Relaxed structures: RaSb2O6

In RaSb2O6, every Sb atom was replaced by As or Bi. Each began in the structure of RaSb2O6, and the atoms and the lattice relaxed within its symmetry.

RaSb2O6 (P-31m), relaxed in LAK (VASP):
{"group": "P-31m", "cell": {"a": 5.364, "c": 5.995}, "sites": [["O", "6k", 0, 0.3895, 0.3127], ["Ra", "1a", 0, 0, 0], ["Sb", "2d", "1/3", "2/3", 0.5]]}

RaAs2O6 (P-31m), relaxed in HSE06 (VASP):
{"group": "P-31m", "cell": {"a": 4.905, "c": 6.032}, "sites": [["As", "2d", "1/3", "2/3", 0.5], ["O", "6k", 0, 0.3894, 0.3277], ["Ra", "1a", 0, 0, 0]]}

RaAs2O6 (P-31m), relaxed in PBEsol (VASP):
{"group": "P-31m", "cell": {"a": 4.945, "c": 5.987}, "sites": [["As", "2d", "1/3", "2/3", 0.5], ["O", "6k", 0, 0.3895, 0.3229], ["Ra", "1a", 0, 0, 0]]}

RaAs2O6 (P-31m), relaxed in LAK (VASP):
{"group": "P-31m", "cell": {"a": 4.945, "c": 6.066}, "sites": [["As", "2d", "1/3", "2/3", 0.5], ["O", "6k", 0, 0.3906, 0.3269], ["Ra", "1a", 0, 0, 0]]}

RaBi2O6 (P-31m), relaxed in HSE06 (VASP):
{"group": "P-31m", "cell": {"a": 5.603, "c": 5.958}, "sites": [["Bi", "2d", "1/3", "2/3", 0.5], ["O", "6k", 0, 0.3844, 0.3024], ["Ra", "1a", 0, 0, 0]]}

RaBi2O6 (P-31m), relaxed in PBEsol (VASP):
{"group": "P-31m", "cell": {"a": 5.632, "c": 5.897}, "sites": [["Bi", "2d", "1/3", "2/3", 0.5], ["O", "6k", 0, 0.3835, 0.2958], ["Ra", "1a", 0, 0, 0]]}

RaBi2O6 (P-31m), relaxed in LAK (VASP):
{"group": "P-31m", "cell": {"a": 5.686, "c": 5.959}, "sites": [["Bi", "2d", "1/3", "2/3", 0.5], ["O", "6k", 0, 0.3845, 0.2985], ["Ra", "1a", 0, 0, 0]]}

RaBi2O6 (P-31m), held on the lattice of RaSb2O6, relaxed in HSE06 (VASP):
{"group": "P-31m", "cell": {"a": 5.335, "c": 5.983}, "sites": [["Bi", "2d", "1/3", "2/3", 0.5], ["O", "6k", 0, 0.3763, 0.2994], ["Ra", "1a", 0, 0, 0]]}

RaBi2O6 (P-31m), held on the lattice of RaSb2O6, relaxed in PBEsol (VASP):
{"group": "P-31m", "cell": {"a": 5.353, "c": 5.929}, "sites": [["Bi", "2d", "1/3", "2/3", 0.5], ["O", "6k", 0, 0.3761, 0.2927], ["Ra", "1a", 0, 0, 0]]}

RaBi2O6 (P-31m), held on the lattice of RaSb2O6, relaxed in r2SCAN (VASP):
{"group": "P-31m", "cell": {"a": 5.339, "c": 5.988}, "sites": [["Bi", "2d", "1/3", "2/3", 0.5], ["O", "6k", 0, 0.376, 0.2961], ["Ra", "1a", 0, 0, 0]]}

RaBi2O6 (P-31m), held on the lattice of RaSb2O6, relaxed in LAK (VASP):
{"group": "P-31m", "cell": {"a": 5.362, "c": 5.995}, "sites": [["Bi", "2d", "1/3", "2/3", 0.5], ["O", "6k", 0, 0.3759, 0.2953], ["Ra", "1a", 0, 0, 0]]}
